Relaxed surfaces of ZnSb2In2Te (P3m1)

Miller indices refer to the conventional cell with roughly a = 4.5 Å, c = 11.2 Å. A slab's termination, or an adsorbate's site, needn't be the most stable one. Unless it was free, the lattice is the bulk crystal's, which may come from another functional.

A (0001) slab (2 In, 2 Sb, 1 Te and 1 Zn atoms), relaxed in r2SCAN+rVV10 with the first 2 atoms held:
6
Lattice="4.5093 0 0 -2.2547 3.9052 0 0 0 22.4862" pbc="T T F"
In 0 2.603 10.233
Sb 2.255 1.302 11.289
Zn 0 0 7.397
Sb 0 2.603 7.433
In 2.255 1.302 14.056
Te 0 0 15.304
